Relaxed structures from a DFT study of F on O's site in amorphous Ga-Zn oxide (Ga:Zn = 1:2)

They can include metastable forms and reference structures, such as a clean host or a free molecule. Learned potentials proposed many of the starting structures, and made any amorphous part.

A periodic cell (FGa24O83Zn48, charge +1), relaxed in r2SCAN:
156
Lattice="12.5606 0 0 0 12.5606 0 0 0 12.5606" pbc="T T T"
O 3.179 3.406 0.013
O 4.514 5.904 0.206
Zn 7.918 7.325 0.253
Zn 5.329 0.254 0.442
Zn 4.03 9.926 0.353
Zn 1.369 4.144 0.483
F 2.009 10.71 0.461
O 12.042 3.761 0.604
Ga 6.006 4.881 0.733
O 9.392 8.311 1.036
Ga 8.115 11.676 1.005
O 0.329 0.275 1.073
O 3.652 0.994 1.149
Zn 0.902 9.031 1.264
O 6.926 0.467 1.434
Zn 2.923 6.443 1.413
Ga 11.402 11.758 1.451
Zn 12.54 2.076 1.604
O 3.751 8.174 1.634
O 11.682 9.914 1.587
O 6.892 6.236 1.67
O 7.216 10.256 1.745
Ga 3.65 2.751 1.761
Zn 2.284 12.349 1.805
O 5.51 3.529 1.873
O 9.661 12.135 1.883
Zn 5.638 7.75 1.989
O 4.143 10.816 2.099
O 1.697 2.999 2.182
Zn 11.179 4.516 2.181
Zn 10.292 7.352 2.345
Ga 5.787 10.533 2.868
O 11.324 2.634 2.986
O 2.084 5.753 2.977
Zn 8.167 9.135 2.983
O 11.579 6.23 3.103
O 1.186 8.795 3.09
Zn 3.088 9.307 3.122
O 9.319 4.582 3.168
Zn 6.858 0.816 3.312
Zn 7.822 5.859 3.376
Zn 11.986 9.724 3.509
Zn 9.467 2.741 3.585
O 3.78 3.257 3.649
O 6.012 8.806 3.596
O 11.778 11.746 3.573
Ga 2.14 4.075 3.683
O 8.847 7.497 3.727
O 2.262 12.32 3.716
Ga 5.576 3.655 3.767
Zn 0.782 6.982 3.823
Zn 9.772 11.946 3.905
O 8.787 1.119 4.231
O 5.976 11.794 4.188
O 8.697 10.419 4.396
O 6.168 2.116 4.544
O 6.393 5.133 4.484
Zn 3.922 11.826 4.645
Ga 0.701 12.165 4.629
Zn 12.19 2.66 4.68
Zn 10.301 5.608 4.689
O 3.558 9.87 4.88
O 11.285 9.011 5.066
O 1.327 3.609 5.228
Zn 9.398 8.548 5.435
Zn 5.071 8.741 5.407
O 11.179 4.079 5.52
O 0.317 1.118 5.601
O 4.419 6.945 5.639
Zn 7.272 10.986 5.61
O 0.965 6.828 5.713
Zn 7.982 1.416 5.917
O 0.951 10.816 5.924
Zn 0.342 5.062 6.071
Ga 5.854 5.956 6.088
Zn 5.09 1.732 6.231
O 9.918 6.738 6.191
Zn 2.373 9.691 6.405
Ga 11.916 10.037 6.424
O 4.273 12.52 6.402
Zn 1.876 1.947 6.557
Zn 2.709 6.837 6.55
O 5.872 10.034 6.734
O 10.987 11.624 6.7
O 3.562 2.607 6.988
O 7.069 7.061 6.992
O 8.784 9.513 7.049
O 8.108 12.29 6.962
O 8.642 4.36 7.074
O 6.785 2.06 7.208
Zn 11.813 0.732 7.309
Zn 10.538 3.869 7.348
O 5.507 4.606 7.32
Zn 11.382 7.119 7.516
Ga 8.654 6.181 7.562
O 3 8.486 7.623
Ga 9.415 11.156 7.55
Ga 4.954 11.395 7.657
O 2.496 5.256 7.819
O 12.088 5.25 7.865
Zn 7.151 8.986 7.88
O 11.949 8.953 7.905
O 10.584 2.062 8.011
Ga 7.107 3.78 7.978
Ga 3.867 4.044 8.065
O 1.01 1.051 8.168
Zn 7.417 0.907 8.776
O 9.866 6.844 8.784
Ga 1.017 5.29 8.96
O 6.146 12.006 8.984
O 7.452 5.42 9.126
O 3.62 11.389 9.068
Zn 1.833 12.13 9.15
O 10.159 10.981 9.263
Zn 6.284 6.859 9.413
Zn 3.056 7.801 9.351
Ga 11.573 9.767 9.516
O 7.298 2.857 9.592
O 1.297 6.956 9.745
O 6.649 8.717 9.679
Ga 10.13 2.037 9.815
Zn 0.779 2.156 9.752
O 4.061 3.68 9.851
O 0.57 10.729 9.963
O 8.899 0.713 10.111
O 4.46 6.616 10.099
O 0.84 3.995 10.253
Ga 4.864 12.05 10.305
O 9.798 3.745 10.455
Zn 5.668 2.865 10.628
Ga 10.113 6.925 10.567
Ga 8.12 4.527 10.66
O 10.677 8.708 10.743
O 1.754 0.688 10.846
O 11.679 1.707 10.767
Ga 9.574 11.747 10.846
Zn 1.699 9.683 11.052
O 4.913 1.134 11.176
Zn 3.482 4.914 11.221
Zn 11.56 4.044 11.28
O 11.543 6.039 11.338
O 3.403 8.824 11.313
Zn 6.751 9.804 11.268
Zn 0.015 0.106 11.545
O 8.665 6.213 11.46
Ga 0.611 6.83 11.452
Zn 3.082 1.678 11.715
Ga 4.666 7.49 11.721
O 6.697 4.127 11.812
O 8.229 10.989 11.84
O 5.238 11.098 11.849
O 11.022 11.511 12.015
O 0.519 8.525 12.11
O 1.9 5.88 12.366
O 6.152 8.277 12.488
Zn 10.726 9.32 12.538

A periodic cell (FGa24O83Zn48, charge +1), relaxed in HSE06:
156
Lattice="12.5606 0 0 0 12.5606 0 0 0 12.5606" pbc="T T T"
O 3.172 3.404 0.027
O 4.527 5.903 0.189
Zn 7.915 7.318 0.249
Zn 4.036 9.929 0.343
Zn 5.335 0.258 0.43
Zn 1.372 4.157 0.528
F 2.005 10.715 0.473
O 12.044 3.766 0.612
Ga 6.008 4.878 0.73
O 9.382 8.306 1.034
Ga 8.111 11.684 1.006
O 0.309 0.277 1.083
O 3.658 0.994 1.151
Zn 0.88 9.066 1.254
O 6.925 0.471 1.432
Zn 2.936 6.443 1.396
Ga 11.394 11.751 1.453
Zn 12.525 2.081 1.61
O 3.756 8.167 1.629
O 11.663 9.913 1.595
O 6.886 6.233 1.664
O 7.219 10.267 1.749
Ga 3.655 2.749 1.759
Zn 2.278 12.368 1.813
O 5.511 3.535 1.873
O 9.659 12.143 1.876
Zn 5.64 7.756 1.975
O 4.152 10.806 2.093
O 1.697 2.97 2.189
Zn 11.163 4.515 2.182
Zn 10.27 7.354 2.356
O 2.062 5.713 2.924
Ga 5.789 10.534 2.864
O 11.319 2.637 2.997
Zn 8.156 9.143 3
O 11.568 6.229 3.093
O 1.189 8.789 3.073
Zn 3.089 9.309 3.107
O 9.308 4.583 3.166
Zn 6.85 0.812 3.316
Zn 7.811 5.856 3.371
Zn 12.022 9.736 3.525
Zn 9.461 2.736 3.556
O 3.782 3.272 3.631
O 6.016 8.809 3.586
O 11.779 11.746 3.578
Ga 2.137 4.061 3.676
O 8.836 7.495 3.731
O 2.254 12.311 3.721
Ga 5.575 3.656 3.763
Zn 0.789 6.963 3.782
Zn 9.766 11.952 3.894
O 8.774 1.125 4.225
O 5.975 11.788 4.183
O 8.695 10.427 4.396
O 6.154 2.12 4.536
O 6.39 5.125 4.49
Zn 3.923 11.818 4.647
Ga 0.697 12.169 4.637
Zn 12.191 2.668 4.688
Zn 10.301 5.609 4.689
O 3.56 9.863 4.869
O 11.283 9.026 5.071
O 1.332 3.608 5.221
Zn 9.406 8.549 5.438
Zn 5.072 8.742 5.399
O 11.188 4.091 5.523
O 0.316 1.119 5.602
O 4.441 6.942 5.64
Zn 7.276 10.986 5.617
O 1.003 6.807 5.664
Zn 7.987 1.411 5.92
O 0.94 10.807 5.913
Zn 0.35 5.069 6.065
Ga 5.862 5.945 6.096
Zn 5.093 1.742 6.239
O 9.907 6.737 6.198
Zn 2.364 9.674 6.379
Ga 11.909 10.041 6.432
O 4.281 12.524 6.396
Zn 2.724 6.822 6.538
Zn 1.879 1.949 6.568
O 5.864 10.042 6.737
O 10.993 11.624 6.731
O 3.565 2.616 6.997
O 7.062 7.048 7.018
O 8.776 9.527 7.043
O 8.12 12.291 6.964
O 8.645 4.364 7.087
O 6.795 2.069 7.205
Zn 11.819 0.74 7.316
Zn 10.544 3.879 7.347
O 5.514 4.605 7.332
Zn 11.361 7.124 7.53
Ga 8.652 6.178 7.571
O 2.981 8.475 7.609
Ga 9.417 11.155 7.559
Ga 4.953 11.408 7.655
O 2.505 5.255 7.827
O 12.1 5.27 7.855
Zn 7.146 8.995 7.878
O 11.934 8.958 7.909
O 10.604 2.08 8.028
Ga 7.114 3.78 7.988
Ga 3.874 4.045 8.074
O 1.016 1.053 8.171
Zn 7.417 0.912 8.776
O 9.858 6.833 8.796
Ga 1.018 5.293 8.954
O 6.141 12.016 8.978
O 7.456 5.407 9.14
O 3.625 11.408 9.062
Zn 1.826 12.131 9.17
Zn 3.063 7.775 9.329
O 10.145 10.965 9.273
Zn 6.292 6.859 9.399
Ga 11.57 9.767 9.522
O 7.298 2.849 9.592
O 1.306 6.947 9.75
O 6.673 8.713 9.68
Ga 10.13 2.041 9.823
Zn 0.768 2.15 9.759
O 4.069 3.689 9.858
O 0.572 10.712 9.957
O 8.913 0.71 10.101
O 4.475 6.627 10.093
O 0.827 3.996 10.23
Ga 4.866 12.056 10.297
O 9.794 3.735 10.479
Zn 5.675 2.869 10.634
Ga 10.117 6.925 10.574
Ga 8.126 4.526 10.671
O 10.684 8.703 10.747
O 11.671 1.707 10.775
Ga 9.572 11.749 10.847
O 1.747 0.696 10.857
Zn 1.692 9.661 11.052
O 4.911 1.134 11.171
Zn 3.475 4.908 11.231
Zn 11.565 4.047 11.285
O 11.548 6.04 11.333
O 3.409 8.826 11.314
Zn 6.753 9.808 11.265
O 8.675 6.209 11.464
Ga 0.617 6.82 11.45
Zn 0.006 0.125 11.568
Zn 3.089 1.677 11.72
Ga 4.669 7.493 11.71
O 6.715 4.115 11.826
O 8.231 11 11.844
O 5.239 11.104 11.835
O 11.014 11.507 12.017
O 0.531 8.505 12.11
O 1.903 5.87 12.359
O 6.15 8.277 12.481
Zn 10.692 9.331 12.54

A periodic cell (FGa24O83Zn48, charge -1), relaxed in r2SCAN:
156
Lattice="12.5606 0 0 0 12.5606 0 0 0 12.5606" pbc="T T T"
Zn 11.007 9.002 0.071
O 4.528 5.745 0.265
Zn 8.06 7.236 0.276
Zn 3.915 9.963 0.288
Zn 1.329 4.176 0.391
Zn 5.146 0.017 0.584
O 11.993 3.743 0.561
Ga 6.053 4.813 0.735
Ga 8.065 11.664 0.942
O 0.278 0.362 0.97
O 9.579 8.12 1.119
Ga 11.274 11.899 1.137
O 3.544 1.006 1.162
O 3.984 8.105 1.169
O 6.827 0.376 1.426
O 11.655 10.167 1.441
Zn 2.934 6.491 1.494
Zn 0.005 2.127 1.6
O 6.97 6.162 1.648
Zn 0.997 9.227 1.55
Ga 3.619 2.775 1.726
O 7.317 10.142 1.675
Zn 2.088 12.368 1.693
O 5.53 3.44 1.849
O 9.603 12.266 1.773
Zn 5.765 7.729 1.893
O 4.356 10.907 1.973
Zn 11.051 4.343 2.148
O 1.664 3.117 2.164
Zn 10.653 7.24 2.512
O 12.441 8.072 2.671
Zn 8.502 9.054 2.744
Ga 5.904 10.407 2.829
O 11.261 2.462 2.977
Zn 2.713 9.991 2.963
O 2.201 5.874 3.12
O 9.19 4.4 3.167
Zn 6.817 0.737 3.297
O 11.561 5.717 3.344
Zn 7.859 5.842 3.377
Zn 11.718 9.767 3.4
Zn 9.386 2.581 3.509
O 6.008 8.697 3.543
O 3.765 3.279 3.612
O 11.765 11.744 3.642
O 2.29 12.22 3.642
Ga 5.578 3.617 3.73
Ga 2.147 4.149 3.68
O 8.963 7.417 3.694
Zn 9.802 11.936 3.797
Zn 0.637 6.848 3.902
O 8.712 1 4.202
O 8.757 10.369 4.207
O 6.032 11.676 4.168
O 6.374 5.107 4.446
O 6.123 2.06 4.514
Zn 12.173 2.622 4.64
Zn 4.028 11.824 4.606
Ga 0.724 12.112 4.609
O 3.487 9.884 4.738
Zn 10.218 5.366 4.759
O 11.261 9.05 5.093
O 1.313 3.605 5.192
Zn 4.964 8.698 5.233
Zn 9.416 8.438 5.386
Zn 7.356 10.825 5.539
O 0.374 1.093 5.551
O 11.174 3.916 5.644
O 4.377 6.919 5.654
O 0.891 6.781 5.794
Zn 7.957 1.345 5.894
Ga 5.841 5.949 6.042
O 0.994 10.822 5.961
Zn 0.296 4.983 6.116
Zn 5.083 1.746 6.226
O 9.941 6.643 6.182
Zn 2.446 9.695 6.376
Ga 11.948 10.041 6.421
O 4.287 12.527 6.364
Zn 1.885 1.966 6.5
Zn 2.67 6.828 6.58
O 5.79 9.99 6.642
O 7.124 7.04 6.827
O 11.003 11.607 6.759
O 8.661 9.527 6.866
O 8.084 12.234 6.911
O 3.56 2.624 6.978
O 8.639 4.359 7.117
O 6.792 2.062 7.177
Zn 11.831 0.741 7.253
O 5.501 4.598 7.28
Zn 10.522 3.858 7.459
Zn 11.418 7.099 7.451
Ga 9.391 11.1 7.493
Ga 8.641 6.189 7.562
O 2.97 8.475 7.63
Ga 4.972 11.381 7.61
Zn 7.051 8.882 7.745
O 12.098 5.233 7.937
O 2.501 5.259 7.854
O 11.934 8.939 7.896
O 10.54 1.998 7.96
Ga 7.08 3.791 7.965
O 1.015 1.089 8.116
Ga 3.876 4.049 8.075
Zn 7.415 0.901 8.722
O 9.868 6.893 8.749
O 6.146 12.008 8.942
Ga 1.042 5.377 9.019
O 3.63 11.409 9.016
O 7.399 5.472 9.121
Zn 1.84 12.143 9.104
O 10.032 10.843 9.223
Zn 3.092 7.93 9.424
Ga 11.556 9.761 9.5
O 7.293 2.867 9.563
O 6.664 8.728 9.575
Zn 0.859 2.265 9.652
Zn 6.263 6.882 9.665
Ga 10.13 2.038 9.763
O 4.142 3.659 9.839
O 1.309 7.036 9.798
O 0.525 10.766 9.919
O 8.893 0.719 10.031
O 9.809 3.782 10.32
O 0.948 4.053 10.29
O 4.421 6.626 10.254
Ga 4.884 12.012 10.291
Ga 10.173 6.906 10.523
Ga 8.124 4.524 10.609
O 1.759 0.795 10.718
O 11.719 1.892 10.677
Zn 5.704 2.78 10.667
O 10.742 8.686 10.77
Ga 9.502 11.722 10.756
Zn 1.607 9.776 11.145
O 4.917 1.068 11.208
Zn 11.579 4.04 11.215
Zn 3.574 4.897 11.227
O 3.333 8.868 11.198
Zn 6.754 9.717 11.234
O 11.618 6.05 11.304
Zn 0.037 0.249 11.397
O 8.741 6.168 11.416
Ga 0.658 6.926 11.53
Zn 3.101 1.629 11.715
O 6.767 4.061 11.816
O 5.263 11.008 11.789
O 8.189 10.992 11.781
O 11.003 11.79 11.813
Ga 4.551 7.498 11.934
O 6.312 8.102 12.328
O 0.53 8.591 12.299
O 3.125 3.381 12.531
O 1.902 5.941 12.453
F 2.294 11.213 12.489

A periodic cell (FGa24O83Zn48, charge -1), relaxed in HSE06:
156
Lattice="12.5606 0 0 0 12.5606 0 0 0 12.5606" pbc="T T T"
Zn 11 8.982 0.08
O 4.536 5.749 0.256
Zn 8.057 7.227 0.276
Zn 3.914 9.966 0.28
Zn 1.333 4.18 0.417
Zn 5.149 0.018 0.575
O 11.996 3.744 0.567
Ga 6.05 4.811 0.732
Ga 8.063 11.675 0.94
O 0.262 0.362 0.98
O 9.569 8.112 1.127
Ga 11.264 11.89 1.119
O 3.543 1.006 1.16
O 3.982 8.103 1.155
O 6.824 0.379 1.426
O 11.638 10.168 1.44
Zn 2.944 6.486 1.473
Zn 0.977 9.226 1.544
Zn 12.556 2.13 1.608
O 6.96 6.16 1.642
Ga 3.62 2.77 1.723
O 7.324 10.155 1.673
Zn 2.086 12.371 1.701
O 5.528 3.446 1.849
O 9.604 12.278 1.758
Zn 5.76 7.734 1.879
O 4.364 10.907 1.965
Zn 11.04 4.339 2.148
O 1.664 3.102 2.168
Zn 10.644 7.25 2.531
O 12.424 8.086 2.683
Zn 8.499 9.06 2.75
Ga 5.911 10.415 2.819
O 11.264 2.468 2.988
Zn 2.727 9.978 2.965
O 2.201 5.849 3.087
O 9.184 4.402 3.162
Zn 6.812 0.734 3.302
O 11.559 5.719 3.329
Zn 7.851 5.839 3.366
Zn 11.732 9.778 3.416
Zn 9.39 2.58 3.487
O 6.007 8.706 3.525
O 3.768 3.283 3.596
O 2.283 12.216 3.649
Ga 5.575 3.617 3.726
Ga 2.15 4.138 3.675
O 8.953 7.415 3.701
O 11.764 11.741 3.663
Zn 9.797 11.946 3.782
Zn 0.651 6.836 3.868
O 8.704 1.011 4.196
O 8.757 10.379 4.2
O 6.031 11.672 4.162
O 6.371 5.1 4.448
O 6.114 2.066 4.508
Zn 12.183 2.626 4.65
Zn 4.028 11.815 4.611
Ga 0.724 12.108 4.619
O 3.491 9.879 4.744
Zn 10.228 5.37 4.753
O 11.251 9.062 5.107
O 1.322 3.605 5.187
Zn 4.971 8.698 5.221
Zn 9.419 8.433 5.392
Zn 7.363 10.827 5.54
O 0.378 1.091 5.553
O 11.184 3.928 5.64
O 4.398 6.918 5.651
O 0.93 6.77 5.754
Zn 7.963 1.338 5.897
Ga 5.848 5.939 6.045
O 0.985 10.812 5.961
Zn 0.307 4.995 6.106
Zn 5.088 1.754 6.231
O 9.933 6.638 6.188
Zn 2.436 9.68 6.367
Ga 11.942 10.042 6.432
O 4.298 12.531 6.36
Zn 1.891 1.964 6.51
Zn 2.688 6.818 6.575
O 5.789 9.999 6.645
O 7.12 7.028 6.844
O 11.009 11.604 6.793
O 8.656 9.534 6.862
O 8.097 12.233 6.91
O 3.565 2.631 6.985
O 8.641 4.358 7.132
O 6.803 2.068 7.175
Zn 11.839 0.742 7.26
O 5.508 4.596 7.286
Zn 10.53 3.866 7.447
Zn 11.394 7.102 7.47
Ga 9.392 11.095 7.501
Ga 8.636 6.182 7.566
O 2.965 8.466 7.625
Ga 4.975 11.392 7.608
Zn 7.046 8.886 7.74
O 2.512 5.256 7.859
O 12.11 5.25 7.923
O 11.92 8.94 7.902
O 10.568 2.018 7.975
Ga 7.084 3.79 7.973
O 1.024 1.088 8.119
Ga 3.884 4.05 8.081
Zn 7.414 0.906 8.724
O 9.856 6.877 8.758
O 6.142 12.018 8.938
Ga 1.046 5.379 9.008
O 3.635 11.426 9.008
O 7.397 5.46 9.133
Zn 1.831 12.138 9.123
O 10.019 10.828 9.231
Zn 3.092 7.922 9.42
Ga 11.549 9.759 9.505
O 7.287 2.86 9.564
O 6.685 8.726 9.574
Zn 0.851 2.259 9.656
Zn 6.271 6.884 9.668
Ga 10.132 2.045 9.767
O 4.146 3.667 9.845
O 1.31 7.027 9.799
O 0.525 10.744 9.913
O 8.91 0.718 10.013
O 9.8 3.773 10.344
O 0.936 4.057 10.268
O 4.43 6.634 10.255
Ga 4.882 12.017 10.283
Ga 10.169 6.904 10.527
Ga 8.123 4.521 10.617
O 1.754 0.8 10.728
O 11.715 1.902 10.683
Zn 5.705 2.784 10.672
O 10.738 8.68 10.771
Ga 9.501 11.726 10.753
O 4.914 1.066 11.202
Zn 11.58 4.04 11.22
Zn 3.567 4.903 11.23
O 3.328 8.866 11.193
Zn 6.755 9.723 11.23
Zn 1.593 9.762 11.159
O 11.613 6.05 11.302
Zn 0.031 0.282 11.424
O 8.74 6.167 11.416
Ga 0.655 6.913 11.522
Zn 3.107 1.631 11.716
O 6.778 4.053 11.828
O 5.257 11.012 11.774
O 8.186 11.014 11.779
O 11 11.8 11.803
Ga 4.553 7.505 11.927
O 6.31 8.106 12.326
O 0.517 8.569 12.298
O 1.901 5.932 12.442
O 3.124 3.381 12.541
F 2.282 11.204 12.495
